Relaxed structures from a DFT study of a free-standing (100) film of 6 cation layers cut from polar orthorhombic (Pca21) Hf0.5Zr0.5O2; polar axis c, Hf and Zr in alternate planes, 1×2 cell, bare, doped with 2 Gd for Hf and 1 O vacancy per 51 Å² cell

They can include metastable forms, forms that only their symmetry keeps from distorting, and reference structures, such as a clean host or a free molecule. Many lattices were held, and may come from another functional. Learned potentials proposed many of the starting structures, and made any amorphous part.

A film (2 Gd, 10 Hf, 47 O and 12 Zr atoms), relaxed in r2SCAN+rVV10:
71
Lattice="5.0387 0 0 0 10.1229 0 0 0 29.3" pbc="T T F"
O 2.493 2.309 6.976
O 2.499 7.38 6.976
O 0.003 5.032 7.135
O 0 10.09 7.147
Zr 1.296 3.62 7.872
Zr 1.299 8.681 7.879
Hf 3.736 1.145 8.097
Hf 3.741 6.207 8.091
O 4.835 2.692 8.753
O 4.842 7.75 8.764
O 2.421 4.882 9.009
O 2.417 9.944 9.026
O 2.427 2.343 9.576
O 2.431 7.406 9.573
O 4.807 0.249 9.874
O 4.811 5.305 9.858
Zr 3.742 3.624 10.497
Zr 3.74 8.686 10.503
Hf 1.344 1.098 10.801
Hf 1.338 6.163 10.791
O 0.328 2.815 11.38
O 0.325 7.88 11.393
O 2.682 4.891 11.778
O 2.689 9.951 11.805
O 2.697 7.411 12.148
O 2.701 2.345 12.154
O 0.303 5.377 12.527
O 0.312 0.322 12.551
Zr 1.341 3.607 13.133
Zr 1.344 8.67 13.145
Hf 3.705 6.141 13.44
Hf 3.704 1.077 13.46
O 4.712 2.844 14.005
O 4.721 7.903 14.022
O 2.365 4.881 14.447
O 2.363 9.94 14.5
O 2.342 2.33 14.762
O 2.352 7.396 14.75
O 4.747 0.332 15.2
O 4.744 5.386 15.168
Zr 3.72 3.595 15.754
Zr 3.727 8.666 15.779
Hf 1.363 1.052 16.116
Hf 1.334 6.148 16.075
O 0.355 2.823 16.65
O 0.338 7.901 16.678
O 2.69 4.893 17.042
O 2.73 9.949 17.164
O 2.779 2.333 17.382
O 2.721 7.42 17.356
O 0.291 5.31 17.811
O 0.328 0.345 17.866
Zr 1.377 3.564 18.352
Zr 1.406 8.713 18.469
Hf 3.691 6.149 18.632
Hf 3.685 1.049 18.821
O 4.906 7.731 19.36
O 4.942 2.732 19.556
O 2.332 4.922 19.565
O 2.336 9.962 19.821
O 2.448 7.37 19.942
O 2.469 2.442 19.973
O 4.689 0.213 20.482
O 4.563 5.464 20.58
Zr 3.552 3.789 21.12
Zr 1.275 6.187 21.135
Gd 3.887 8.524 21.152
Gd 0.99 1.542 21.287
O 2.136 4.729 22.191
O 0.693 7.765 22.15
O 4.431 2.555 22.324

A film (2 Gd, 10 Hf, 47 O and 12 Zr atoms), relaxed in r2SCAN+rVV10:
71
Lattice="5.0387 0 0 0 10.1229 0 0 0 29.4" pbc="T T F"
O 2.512 2.395 7.012
O 2.499 7.435 6.995
O 0.014 0.043 7.155
O 0.004 5.093 7.167
Zr 1.304 3.693 7.908
Zr 1.304 8.75 7.892
Hf 3.755 1.214 8.117
Hf 3.742 6.275 8.115
O 4.861 2.752 8.804
O 4.842 7.82 8.774
O 2.438 10.009 9.016
O 2.427 4.952 9.051
O 2.448 2.412 9.619
O 2.431 7.475 9.593
O 4.829 0.302 9.876
O 4.821 5.372 9.891
Zr 3.752 3.699 10.536
Zr 3.746 8.754 10.518
Hf 1.335 1.177 10.821
Hf 1.354 6.229 10.82
O 0.319 2.881 11.445
O 0.329 7.935 11.411
O 2.693 4.962 11.823
O 2.676 10.025 11.778
O 2.697 2.424 12.213
O 2.72 7.48 12.163
O 0.294 0.371 12.549
O 0.313 5.443 12.571
Zr 1.35 8.74 13.144
Zr 1.351 3.685 13.191
Hf 3.727 1.163 13.482
Hf 3.714 6.212 13.479
O 4.765 2.889 14.099
O 4.728 7.966 14.065
O 2.408 10.009 14.433
O 2.381 4.948 14.501
O 2.312 7.476 14.74
O 2.39 2.396 14.857
O 4.791 0.404 15.213
O 4.759 5.424 15.216
Zr 3.683 8.791 15.743
Zr 3.768 3.646 15.864
Hf 1.375 6.164 16.08
Hf 1.301 1.251 16.206
O 0.378 2.97 16.815
O 0.138 7.782 16.813
O 2.794 5.016 17.095
O 2.63 10.062 17.081
O 2.65 7.547 17.227
O 2.771 2.472 17.565
O 0.189 0.275 17.835
O 0.522 5.476 17.95
Zr 1.343 8.733 18.353
Hf 3.844 6.423 18.463
Zr 1.613 3.882 18.732
Hf 3.705 1.15 18.839
O 0.142 2.541 19.509
O 3.218 4.926 19.609
O 4.954 7.794 19.593
O 2.274 10.043 19.629
O 2.42 7.452 19.737
O 2.669 2.476 20.269
O 0.808 4.818 20.621
O 4.499 0.254 20.671
Zr 4.271 3.613 20.973
Zr 3.489 8.686 21.024
Gd 1.288 1.066 21.437
Gd 1.07 6.806 21.459
O 4.067 7.092 22.087
O 1.808 9.014 22.069
O 5.005 2.561 22.405

A film (2 Gd, 10 Hf, 47 O and 12 Zr atoms), relaxed in r2SCAN+rVV10:
71
Lattice="5.0387 0 0 0 10.1229 0 0 0 29.4" pbc="T T F"
O 2.37 2.305 7.016
O 2.37 7.361 6.997
O 4.911 5.013 7.158
O 4.912 10.079 7.166
Zr 1.164 3.61 7.907
Zr 1.17 8.667 7.9
Hf 3.614 1.129 8.124
Hf 3.612 6.192 8.111
O 4.718 2.67 8.799
O 4.714 7.732 8.787
O 2.294 4.871 9.038
O 2.296 9.928 9.034
O 2.306 2.329 9.625
O 2.298 7.395 9.594
O 4.688 0.221 9.888
O 4.691 5.28 9.875
Zr 3.614 3.617 10.534
Zr 3.607 8.673 10.527
Hf 1.198 1.093 10.832
Hf 1.214 6.147 10.81
O 0.176 2.791 11.441
O 0.186 7.848 11.425
O 2.551 4.882 11.803
O 2.538 9.943 11.802
O 2.553 2.341 12.223
O 2.581 7.402 12.164
O 0.167 5.35 12.542
O 0.15 0.282 12.562
Zr 1.202 3.604 13.188
Zr 1.209 8.654 13.153
Hf 3.576 1.072 13.492
Hf 3.583 6.128 13.468
O 4.627 2.785 14.095
O 4.604 7.873 14.099
O 2.251 4.866 14.463
O 2.242 9.931 14.473
O 2.189 7.396 14.736
O 2.244 2.309 14.87
O 4.634 0.306 15.228
O 4.645 5.31 15.167
Zr 3.532 8.707 15.771
Zr 3.636 3.551 15.855
Hf 1.237 6.082 16.057
Hf 1.169 1.127 16.21
O 0.244 2.836 16.824
O 4.967 7.665 16.883
O 2.672 4.946 17.005
O 2.479 9.961 17.138
O 2.418 7.471 17.237
O 2.645 2.358 17.566
O 0.342 5.283 17.848
O 5.036 0.166 17.853
Hf 3.782 6.416 18.329
Zr 1.259 8.758 18.476
Zr 1.393 3.696 18.627
Hf 3.553 1.063 18.958
O 2.873 5.019 19.475
O 4.973 2.482 19.574
O 0.131 7.384 19.626
O 1.966 0.041 19.722
O 2.717 7.636 19.73
O 2.512 2.583 20.247
O 0.621 4.681 20.563
O 4.363 0.074 20.702
Zr 1.648 6.345 20.926
Zr 3.898 3.921 21.125
Gd 0.955 1.384 21.287
Gd 4.086 8.223 21.468
O 3.327 5.808 21.93
O 1.09 7.83 22.131
O 4.588 2.657 22.403

A film (2 Gd, 10 Hf, 47 O and 12 Zr atoms), relaxed in r2SCAN+rVV10:
71
Lattice="5.0387 0 0 0 10.1229 0 0 0 29.6" pbc="T T F"
O 4.83 0.89 7.017
O 4.833 5.96 7.043
O 2.312 3.215 7.246
O 2.311 8.268 7.269
Zr 1.085 4.716 7.912
Zr 1.077 9.779 7.905
Hf 3.635 2.045 8.18
Hf 3.633 7.103 8.206
O 4.87 3.501 8.768
O 4.871 8.562 8.782
O 2.52 0.514 9.098
O 2.519 5.574 9.112
O 0.021 0.881 9.635
O 0.021 5.938 9.673
O 2.724 2.893 9.994
O 2.727 7.946 10.035
Zr 3.945 4.45 10.565
Zr 3.952 9.519 10.553
Hf 1.438 1.665 10.912
Hf 1.437 6.718 10.949
O 0.221 3.213 11.422
O 0.207 8.263 11.446
O 2.499 0.121 11.885
O 2.506 5.186 11.898
O 4.999 0.553 12.249
O 4.998 5.608 12.312
O 2.295 2.513 12.686
O 2.274 7.551 12.764
Zr 1.053 4.066 13.237
Zr 1.031 9.134 13.223
Hf 3.557 1.245 13.596
Hf 3.562 6.298 13.659
O 4.776 2.813 14.076
O 4.781 7.866 14.13
O 2.488 4.779 14.609
O 2.494 9.826 14.594
O 5.035 0.163 14.88
O 0.009 5.21 14.979
O 2.701 2.106 15.338
O 2.736 7.13 15.498
Zr 3.959 3.635 15.901
Zr 3.958 8.736 15.888
Hf 1.433 0.85 16.264
Hf 1.438 5.87 16.365
O 0.234 2.407 16.752
O 0.193 7.431 16.832
O 2.565 4.384 17.288
O 2.464 9.403 17.275
O 4.956 9.885 17.501
O 0.011 4.764 17.632
O 2.333 1.729 17.957
O 2.198 6.669 18.348
Zr 1.083 3.208 18.642
Zr 0.98 8.366 18.557
Hf 3.496 0.403 18.93
Hf 3.653 5.404 18.985
O 4.767 1.939 19.408
O 4.871 6.986 19.594
O 2.468 8.905 19.906
O 2.417 4.132 19.961
O 4.97 9.542 20.127
O 4.988 4.344 20.262
O 2.491 1.269 20.551
Gd 1.122 5.961 21.151
Gd 3.93 2.691 21.291
Zr 3.833 8.161 21.382
O 3.256 6.23 21.462
Zr 1.339 0.005 21.664
O 0.66 7.967 22.092
O 0.39 1.548 22.39
O 2.991 9.463 22.583

A film (2 Gd, 10 Hf, 47 O and 12 Zr atoms), relaxed in r2SCAN+rVV10:
71
Lattice="5.0387 0 0 0 10.1229 0 0 0 29.3" pbc="T T F"
O 2.49 2.307 6.979
O 2.491 7.375 6.977
O 5.034 5.028 7.137
O 5.034 10.09 7.146
Zr 1.289 3.617 7.873
Zr 1.291 8.679 7.878
Hf 3.733 1.143 8.098
Hf 3.733 6.203 8.092
O 4.831 2.69 8.761
O 4.834 7.747 8.762
O 2.415 4.876 9.009
O 2.415 9.939 9.021
O 2.422 2.34 9.579
O 2.423 7.4 9.577
O 4.806 0.244 9.876
O 4.802 5.303 9.863
Zr 3.734 3.621 10.501
Zr 3.73 8.685 10.503
Hf 1.343 1.096 10.802
Hf 1.325 6.166 10.797
O 0.323 2.812 11.391
O 0.317 7.884 11.395
O 2.664 4.888 11.779
O 2.681 9.948 11.795
O 2.71 2.34 12.156
O 2.685 7.409 12.158
O 0.281 5.368 12.532
O 0.311 0.331 12.563
Zr 1.334 3.601 13.129
Zr 1.339 8.681 13.15
Hf 3.695 6.142 13.443
Hf 3.721 1.092 13.481
O 4.709 2.859 14.046
O 4.714 7.9 14.013
O 2.333 4.9 14.448
O 2.393 9.944 14.476
O 2.314 2.349 14.738
O 2.312 7.398 14.764
O 4.711 5.428 15.205
O 4.782 0.315 15.251
Zr 3.653 3.653 15.756
Zr 3.706 8.62 15.775
Hf 1.404 1.067 16.117
Hf 1.314 6.187 16.118
O 0.303 7.91 16.743
O 0.125 2.738 16.788
O 2.6 4.912 17.089
O 2.838 9.924 17.071
O 2.592 2.497 17.258
O 2.742 7.368 17.424
O 0.21 5.308 17.843
O 0.817 0.635 18.081
Zr 1.289 3.61 18.398
Gd 3.82 1.241 18.532
Gd 1.312 8.695 18.569
Zr 3.646 6.111 18.763
O 4.775 7.61 19.623
O 4.962 2.773 19.69
O 2.252 4.924 19.698
O 2.414 2.349 20.128
O 4.716 0.01 20.327
O 2.392 7.447 20.322
O 4.64 5.202 20.608
Hf 0.928 1.354 21.093
Zr 3.815 8.597 21.25
Zr 3.56 3.674 21.271
Hf 1.163 6.156 21.312
O 2.242 9.993 21.528
O 4.795 2.419 22.277
O 2.252 4.838 22.305
O 0.029 7.503 22.323

A film (2 Gd, 10 Hf, 47 O and 12 Zr atoms), relaxed in r2SCAN+rVV10:
71
Lattice="5.0387 0 0 0 10.1229 0 0 0 29.4" pbc="T T F"
O 2.437 2.406 7.019
O 2.452 7.483 7.06
O 4.97 0.038 7.161
O 4.985 5.121 7.179
Zr 1.242 3.718 7.924
Zr 1.232 8.788 7.936
Hf 3.684 1.231 8.122
Hf 3.699 6.297 8.153
O 4.8 2.754 8.803
O 4.822 7.814 8.852
O 2.382 4.975 9.052
O 2.365 10.044 9.064
O 2.384 2.439 9.618
O 2.409 7.495 9.679
O 4.777 0.29 9.86
O 4.792 5.353 9.891
Zr 3.688 3.712 10.552
Zr 3.718 8.774 10.582
Hf 1.288 1.171 10.807
Hf 1.286 6.241 10.852
O 0.235 2.839 11.45
O 0.236 7.893 11.514
O 2.617 4.972 11.816
O 2.618 10.035 11.823
O 2.62 2.431 12.199
O 2.636 7.496 12.286
O 0.213 0.304 12.48
O 0.218 5.389 12.552
Zr 1.26 3.672 13.187
Zr 1.274 8.749 13.244
Hf 3.653 1.118 13.435
Hf 3.681 6.209 13.526
O 4.703 2.794 14.101
O 4.796 7.82 14.232
O 2.347 4.937 14.475
O 2.37 9.994 14.512
O 2.277 2.387 14.812
O 2.373 7.467 14.908
O 4.795 0.236 14.998
O 4.784 5.253 15.179
Zr 3.653 3.606 15.816
Zr 3.787 8.782 15.933
Hf 1.26 1.072 16.095
Hf 1.346 6.132 16.084
O 4.967 2.49 16.897
O 0.054 7.491 16.973
O 2.685 4.933 17.088
O 2.56 10.007 17.149
O 0.05 10.009 17.408
O 2.384 2.455 17.45
O 2.636 7.404 17.455
O 0.273 5.084 17.797
Gd 3.88 1.268 18.518
Zr 3.849 6.244 18.529
Gd 1.261 8.665 18.562
Zr 1.443 3.754 18.696
O 0.239 2.443 19.699
O 2.768 4.95 19.695
O 0.029 7.321 19.794
O 2.62 7.568 20.285
O 0.089 9.992 20.264
O 2.655 2.401 20.353
O 0.29 4.83 20.568
Hf 1.183 1.316 21.216
Hf 1.437 6.251 21.301
Zr 4.063 8.586 21.284
Zr 3.877 3.738 21.353
O 2.611 10.016 21.656
O 2.727 5.072 22.304
O 0.024 2.405 22.363
O 0.268 7.48 22.381

A film (2 Gd, 10 Hf, 47 O and 12 Zr atoms), relaxed in r2SCAN+rVV10:
71
Lattice="5.0387 0 0 0 10.1229 0 0 0 29.5" pbc="T T F"
O 2.458 2.295 7.012
O 2.459 7.362 7.018
O 5.003 5.016 7.174
O 5 10.071 7.179
Zr 1.26 3.604 7.91
Zr 1.257 8.664 7.919
Hf 3.7 1.127 8.129
Hf 3.702 6.189 8.13
O 4.802 2.671 8.791
O 4.8 7.733 8.807
O 2.383 4.866 9.047
O 2.379 9.929 9.058
O 2.395 2.327 9.611
O 2.386 7.393 9.616
O 4.772 0.226 9.902
O 4.773 5.287 9.897
Zr 3.705 3.607 10.537
Zr 3.696 8.672 10.543
Hf 1.302 1.086 10.83
Hf 1.297 6.147 10.831
O 0.297 2.806 11.415
O 0.27 7.852 11.445
O 2.642 4.879 11.813
O 2.638 9.937 11.833
O 2.67 2.332 12.19
O 2.655 7.4 12.191
O 0.256 0.295 12.566
O 0.259 5.36 12.571
Zr 1.317 3.602 13.167
Zr 1.288 8.655 13.18
Hf 3.669 1.054 13.492
Hf 3.672 6.14 13.487
O 4.712 2.801 14.041
O 4.669 7.89 14.1
O 2.333 4.882 14.487
O 2.302 9.946 14.511
O 2.333 2.337 14.795
O 2.256 7.402 14.774
O 4.704 0.297 15.232
O 4.708 5.376 15.225
Zr 3.707 3.595 15.777
Zr 3.622 8.631 15.83
Hf 1.306 1.089 16.104
Hf 1.324 6.125 16.152
O 0.316 2.868 16.699
O 0.059 7.74 16.917
O 2.704 4.827 17.091
O 2.661 9.976 17.155
O 2.563 7.424 17.327
O 2.674 2.344 17.474
O 0.276 0.437 17.824
O 0.488 5.336 17.919
Zr 1.337 3.598 18.492
Gd 1.315 8.767 18.548
Zr 3.718 1.136 18.747
Gd 3.696 6.11 18.654
O 4.791 2.742 19.447
O 2.362 4.832 19.836
O 2.571 10.006 19.883
O 2.381 2.354 20.294
O 2.569 7.437 20.335
O 5.003 9.977 20.39
O 4.87 5.162 20.629
Hf 1.282 1.041 21.334
Zr 3.74 3.643 21.264
Hf 1.434 6.022 21.342
Zr 3.631 8.854 21.394
O 0.109 7.582 21.834
O 4.976 2.292 22.129
O 2.52 4.807 22.434
O 2.443 10.036 22.488

A film (2 Gd, 10 Hf, 47 O and 12 Zr atoms), relaxed in r2SCAN+rVV10:
71
Lattice="5.0387 0 0 0 10.1229 0 0 0 29.5" pbc="T T F"
O 4.854 0.71 7
O 4.857 5.783 7.01
O 2.34 3.053 7.194
O 2.341 8.114 7.206
Zr 1.1 4.532 7.881
Zr 1.096 9.592 7.884
Hf 3.644 1.874 8.141
Hf 3.644 6.935 8.155
O 4.894 3.309 8.751
O 4.898 8.367 8.771
O 2.523 0.36 9.064
O 2.522 5.422 9.064
O 0.018 0.692 9.623
O 0.017 5.754 9.642
O 2.703 2.749 9.928
O 2.697 7.813 9.946
Zr 3.952 4.268 10.537
Zr 3.955 9.333 10.537
Hf 1.447 1.502 10.868
Hf 1.447 6.561 10.887
O 0.205 3.017 11.423
O 0.179 8.059 11.457
O 2.521 5.049 11.839
O 2.508 10.103 11.846
O 5.015 0.366 12.236
O 5.034 5.424 12.278
O 2.363 2.391 12.602
O 2.364 7.454 12.631
Zr 1.08 3.887 13.204
Zr 1.061 8.96 13.205
Hf 3.567 1.088 13.562
Hf 3.591 6.182 13.579
O 4.853 2.593 14.111
O 4.902 7.641 14.191
O 2.517 4.681 14.523
O 2.499 9.718 14.551
O 5.02 10.103 14.846
O 0.012 5.019 14.943
O 2.591 2.057 15.248
O 2.646 7.095 15.286
Zr 3.96 3.469 15.848
Zr 3.992 8.557 15.909
Hf 1.401 0.738 16.216
Hf 1.478 5.776 16.238
O 4.903 2.047 16.9
O 0.014 7.078 17.026
O 2.646 4.329 17.172
O 2.657 9.512 17.193
O 0.117 9.628 17.374
O 0.181 4.561 17.656
O 2.467 6.746 17.844
O 2.094 1.74 17.974
Gd 3.963 0.876 18.589
Zr 3.957 5.793 18.669
Gd 1.281 8.322 18.655
Zr 1.418 3.394 18.842
O 2.687 4.67 19.807
O 0.071 2.219 19.877
O 4.939 7.107 19.854
O 0.089 9.719 20.335
O 0.173 4.646 20.485
O 2.547 2.19 20.553
O 2.495 7.368 20.557
Hf 1.132 1.055 21.355
Zr 3.85 3.459 21.444
Hf 1.382 5.954 21.411
Zr 4.015 8.338 21.406
O 2.606 9.817 21.813
O 2.636 4.762 22.402
O 5.038 2.187 22.5
O 0.16 7.15 22.477

A film (2 Gd, 10 Hf, 47 O and 12 Zr atoms), relaxed in r2SCAN+rVV10:
71
Lattice="5.0387 0 0 0 10.1229 0 0 0 29.3" pbc="T T F"
O 4.908 0.292 6.987
O 4.917 5.273 6.977
O 2.393 7.677 6.979
O 2.526 2.738 7.306
Zr 1.141 9.078 7.787
Zr 1.161 4.097 7.948
Hf 3.661 6.509 7.991
Hf 3.759 1.435 8.189
O 4.919 7.869 8.668
O 2.363 0.115 8.904
O 0.12 2.721 8.944
O 2.61 5.052 9.06
O 4.895 0.158 9.592
O 0.119 5.284 9.585
O 2.596 7.544 9.625
O 2.898 2.335 10.216
Hf 1.291 1.102 10.625
Zr 3.884 8.792 10.574
Zr 4.107 3.909 10.668
Hf 1.53 6.215 10.76
O 0.372 7.802 11.326
O 0.435 2.667 11.573
O 2.632 10.051 11.676
O 2.657 4.835 11.826
O 0.238 0.086 12.214
O 0.113 5.37 12.186
O 2.724 7.434 12.201
Zr 1.358 8.714 13.12
Gd 3.727 1.122 13.378
Gd 1.194 3.82 13.419
Zr 3.764 6.166 13.509
O 4.2 3.192 13.831
O 4.793 7.898 14.027
O 2.261 9.946 14.507
O 2.471 5.074 14.668
O 2.19 2.361 14.889
O 2.42 7.469 14.854
O 4.968 5.296 15.077
O 4.752 0.331 15.159
Zr 3.643 3.616 15.811
Zr 3.723 8.742 15.807
Hf 1.329 1.035 16.154
Hf 1.404 6.188 16.17
O 0.235 2.795 16.662
O 0.293 7.894 16.699
O 2.688 9.936 17.149
O 2.697 4.886 17.176
O 2.599 2.314 17.536
O 2.647 7.39 17.566
O 0.242 0.251 17.845
O 0.257 5.336 17.811
Zr 1.248 3.618 18.469
Zr 1.265 8.665 18.505
Hf 3.672 1.045 18.782
Hf 3.685 6.089 18.796
O 4.77 2.685 19.389
O 4.798 7.719 19.42
O 2.348 4.836 19.727
O 2.368 9.903 19.727
O 2.417 2.266 20.302
O 2.428 7.33 20.31
O 4.809 0.074 20.473
O 4.798 5.136 20.472
Zr 3.715 3.595 21.238
Zr 3.73 8.657 21.246
Hf 1.279 6.054 21.35
Hf 1.284 0.99 21.354
O 0.022 2.403 22.119
O 0.029 7.463 22.136
O 2.461 4.799 22.32
O 2.468 9.858 22.323

A film (2 Gd, 10 Hf, 47 O and 12 Zr atoms), relaxed in r2SCAN+rVV10:
71
Lattice="5.0387 0 0 0 10.1229 0 0 0 29.5" pbc="T T F"
O 4.873 5.388 7.017
O 2.325 7.715 7.047
O 4.945 0.345 7.216
O 2.449 2.759 7.388
Zr 1.139 4.194 7.966
Zr 1.169 9.095 7.977
Hf 3.628 6.572 8.066
Hf 3.722 1.509 8.33
O 4.756 8.036 8.759
O 5.025 2.932 8.9
O 2.389 0.129 9.144
O 2.557 5.132 9.141
O 0.042 5.488 9.641
O 2.418 7.656 9.643
O 4.882 0.331 9.866
O 2.875 2.43 10.229
Zr 3.758 8.862 10.612
Zr 4.049 4.027 10.654
Hf 1.335 1.214 10.844
Hf 1.464 6.323 10.88
O 0.311 7.991 11.384
O 0.508 2.942 11.453
O 2.64 4.888 11.913
O 2.788 0.133 11.956
O 2.755 7.463 12.2
O 0.118 5.469 12.33
O 0.363 0.582 12.603
Gd 1.312 8.774 13.34
Gd 1.187 3.78 13.447
Zr 3.691 6.197 13.565
Zr 3.783 1.011 13.713
O 4.26 2.927 13.902
O 4.624 7.834 14.244
O 2.493 4.988 14.735
O 2.462 9.969 14.811
O 2.241 2.307 14.995
O 2.322 7.4 15.028
O 4.971 5.141 15.136
O 4.88 0.203 15.262
Zr 3.669 3.591 15.912
Zr 3.696 8.599 15.995
Hf 1.396 0.983 16.33
Hf 1.364 6.073 16.266
O 0.238 2.705 16.769
O 0.284 7.767 16.877
O 2.665 4.794 17.273
O 2.71 9.853 17.36
O 2.608 2.232 17.693
O 2.646 7.296 17.692
O 0.213 5.214 17.908
O 0.255 0.161 17.98
Zr 1.236 3.531 18.592
Zr 1.266 8.573 18.651
Hf 3.675 0.938 18.941
Hf 3.681 6.001 18.923
O 4.783 2.581 19.525
O 4.801 7.614 19.569
O 2.348 4.74 19.839
O 2.364 9.802 19.9
O 2.427 7.232 20.444
O 2.433 2.159 20.46
O 4.804 5.033 20.585
O 4.812 10.094 20.621
Zr 3.727 3.494 21.37
Zr 3.727 8.555 21.394
Hf 1.294 0.883 21.505
Hf 1.275 5.956 21.476
O 0.028 2.306 22.258
O 0.027 7.354 22.277
O 2.465 4.704 22.439
O 2.472 9.751 22.483

A film (2 Gd, 10 Hf, 47 O and 12 Zr atoms), relaxed in r2SCAN+rVV10:
71
Lattice="5.0387 0 0 0 10.1229 0 0 0 29.4" pbc="T T F"
O 4.858 5.381 6.981
O 2.33 7.714 7.056
O 4.916 0.321 7.183
O 2.421 2.726 7.373
Zr 1.115 4.183 7.935
Zr 1.147 9.098 7.953
Hf 3.629 6.554 8.061
Hf 3.703 1.498 8.311
O 4.799 7.988 8.777
O 5.002 2.92 8.867
O 2.385 0.099 9.13
O 2.544 5.106 9.107
O 0.037 5.441 9.597
O 2.475 7.622 9.665
O 4.886 0.294 9.82
O 2.909 2.368 10.237
Zr 3.783 8.852 10.612
Zr 4.065 3.987 10.67
Hf 1.339 1.159 10.821
Hf 1.448 6.284 10.831
O 0.563 2.88 11.398
O 0.337 7.977 11.414
O 2.741 0.07 11.94
O 2.629 4.929 11.866
O 0.074 5.42 12.208
O 2.686 7.527 12.233
O 0.323 0.358 12.558
Zr 1.322 8.731 13.253
Gd 1.175 3.759 13.406
Zr 3.702 6.176 13.534
Hf 3.721 0.991 13.649
O 4.193 2.895 13.632
O 4.739 7.941 14.101
O 2.463 5.023 14.644
O 2.341 9.864 14.631
O 2.164 2.161 14.754
O 2.38 7.424 14.894
O 4.987 5.255 14.957
O 4.727 0.343 15.271
Gd 3.663 3.554 15.903
Zr 3.685 8.638 15.948
Zr 1.352 6.093 16.19
Hf 1.369 1.012 16.264
O 0.458 2.754 16.727
O 0.301 7.829 16.756
O 2.581 4.881 17.296
O 2.699 9.878 17.251
O 2.673 7.362 17.601
O 2.66 2.219 17.67
O 0.132 5.202 17.802
O 0.246 0.166 17.914
Zr 1.248 3.556 18.53
Zr 1.268 8.597 18.583
Hf 3.693 0.95 18.907
Hf 3.651 6.008 18.86
O 4.818 2.573 19.485
O 4.795 7.636 19.467
O 2.367 4.733 19.823
O 2.375 9.802 19.827
O 2.478 2.147 20.442
O 2.425 7.234 20.372
O 4.829 5.041 20.507
O 4.834 10.092 20.574
Zr 3.759 3.503 21.324
Zr 3.744 8.549 21.323
Hf 1.303 5.942 21.423
Hf 1.312 0.886 21.462
O 0.064 2.316 22.217
O 0.039 7.346 22.199
O 2.504 4.713 22.404
O 2.49 9.737 22.419

A film (2 Gd, 10 Hf, 47 O and 12 Zr atoms), relaxed in r2SCAN+rVV10:
71
Lattice="5.0387 0 0 0 10.1229 0 0 0 29.5" pbc="T T F"
O 4.917 5.62 7.003
O 4.788 0.301 7.118
O 2.268 2.697 7.164
O 2.37 7.9 7.342
Zr 1.081 4.248 7.841
Zr 1.041 9.262 8.07
Hf 3.574 1.576 8.158
Hf 3.683 6.665 8.208
O 4.82 3.032 8.693
O 2.604 5.1 8.844
O 4.943 8.007 9.131
O 2.465 0.089 9.183
O 0.056 5.445 9.6
O 4.983 0.411 9.714
O 2.607 2.492 9.895
O 2.572 7.568 10.095
Zr 3.853 4.021 10.463
Zr 3.794 9.155 10.69
Hf 1.336 1.303 10.924
Hf 1.145 6.504 10.972
O 0.131 2.82 11.413
O 2.419 4.996 11.632
O 4.69 7.691 11.865
O 2.338 9.904 11.96
O 4.919 5.136 12.114
O 4.835 0.258 12.302
O 2.338 2.323 12.563
O 1.869 7.055 12.985
Zr 1.099 3.849 13.158
Hf 3.67 6.205 13.278
Gd 0.915 8.926 13.543
Zr 3.532 1.137 13.652
O 4.825 2.655 14.102
O 2.573 4.835 14.364
O 4.069 7.655 14.62
O 5.035 5.12 14.701
O 2.474 9.903 14.857
O 4.963 0.251 15.159
O 2.549 2.316 15.251
Zr 3.914 3.73 15.769
Gd 1.492 6.139 15.976
Zr 3.958 8.922 16.237
Hf 1.421 1.075 16.37
O 0.75 8.116 16.572
O 0.213 2.681 16.853
O 2.773 4.759 17.169
O 2.693 9.982 17.433
O 2.938 7.392 17.549
O 0.238 5.265 17.616
O 0.142 0.044 17.898
O 2.467 2.198 17.989
Zr 1.206 3.662 18.546
Zr 1.433 8.563 18.567
Hf 3.77 5.97 18.776
Hf 3.712 0.983 19.033
O 4.956 7.571 19.394
O 4.951 2.51 19.585
O 2.522 4.677 19.761
O 2.409 9.778 19.923
O 5.03 4.951 20.335
O 2.561 7.198 20.271
O 2.696 2.039 20.736
O 4.897 10.065 20.666
Hf 1.446 5.909 21.328
Zr 3.841 8.493 21.328
Zr 3.952 3.462 21.372
Hf 1.421 0.793 21.586
O 0.149 7.249 22.131
O 0.233 2.304 22.316
O 2.687 4.768 22.348
O 2.576 9.572 22.497
